Relaxed surfaces of AgTaTeO6 (P312)

Miller indices refer to the conventional cell with roughly a = 5.2 Å, c = 5.3 Å. A slab's termination, or an adsorbate's site, needn't be the most stable one. Unless it was free, the lattice is the bulk crystal's, which may come from another functional.

A (0001) slab (6 Ag, 36 O, 6 Ta and 6 Te atoms), relaxed in r2SCAN:
54
Lattice="5.291 0 0 0 9.1642 0 0 0 30.2134" pbc="T T F"
Ag 0.037 9.12 7.939
O 1.626 2.717 8.835
O 2.096 0.004 8.918
O 4.217 1.738 8.86
O 4.722 4.654 8.888
O 1.584 6.424 8.942
O 4.292 7.381 8.969
Ta 0.008 3.084 9.881
Te 2.632 1.539 9.977
Te 0.022 6.102 9.999
Ta 2.643 7.611 10.122
O 1.043 1.762 11.044
O 3.634 2.826 10.994
O 0.659 4.604 11.039
O 3.26 0.067 11.085
O 3.706 6.27 11.09
O 0.959 7.387 11.14
Ag 2.642 4.509 12.548
Ag 0.01 0.078 12.559
O 2.029 0.045 14.03
O 4.231 1.749 14.038
O 1.659 2.806 14.045
O 4.672 4.622 14.033
O 1.609 6.309 14.027
O 4.32 7.394 14.02
Te 2.639 1.53 15.119
Ta 5.283 3.057 15.124
Te 0.006 6.112 15.094
Ta 2.653 7.639 15.089
O 3.264 0.039 16.18
O 1.036 1.727 16.186
O 3.616 2.812 16.194
O 0.617 4.627 16.183
O 3.705 6.331 16.176
O 0.987 7.388 16.169
Ag 2.635 4.66 17.655
Ag 0.003 9.091 17.666
O 4.23 1.688 19.123
O 1.686 2.805 19.073
O 4.677 4.649 19.128
O 1.986 0.022 19.174
O 1.603 6.344 19.169
O 4.303 7.408 19.219
Ta 0.003 3.029 20.091
Te 2.623 1.52 20.214
Te 0.013 6.121 20.236
Ta 2.637 7.666 20.332
O 3.645 2.799 21.244
O 3.215 0.072 21.326
O 1.061 1.842 21.271
O 0.549 4.586 21.296
O 3.72 6.32 21.353
O 1.019 7.3 21.379
Ag 2.608 4.538 22.275

A (0001) slab (3 Ag, 18 O, 3 Ta and 3 Te atoms), relaxed in r2SCAN with the first 9 atoms held:
27
Lattice="5.291 0 0 -2.6455 4.5821 0 0 0 28.7354" pbc="T T F"
O 2.026 0.04 12.554
O 4.243 1.735 12.554
O 1.667 2.807 12.554
Te 2.645 1.527 13.629
Ta 0 3.055 13.629
O 3.265 0.04 14.703
O 1.048 1.735 14.703
O 3.624 2.807 14.703
Ag 0 0 16.181
O 2.021 0.071 7.593
O 4.219 1.715 7.593
O 1.696 2.796 7.593
Ta 0 3.055 8.454
Te 2.645 1.527 8.694
O 3.247 0.013 9.738
O 1.033 1.764 9.738
O 3.657 2.805 9.738
Ag 0 0 10.867
O 1.991 0.053 17.778
O 4.249 1.698 17.778
O 1.696 2.831 17.778
Ta 0 3.055 18.709
Te 2.645 1.527 18.898
O 1.058 1.846 19.982
O -1.575 2.743 19.982
O 0.518 4.575 19.982
Ag 0 0 20.772
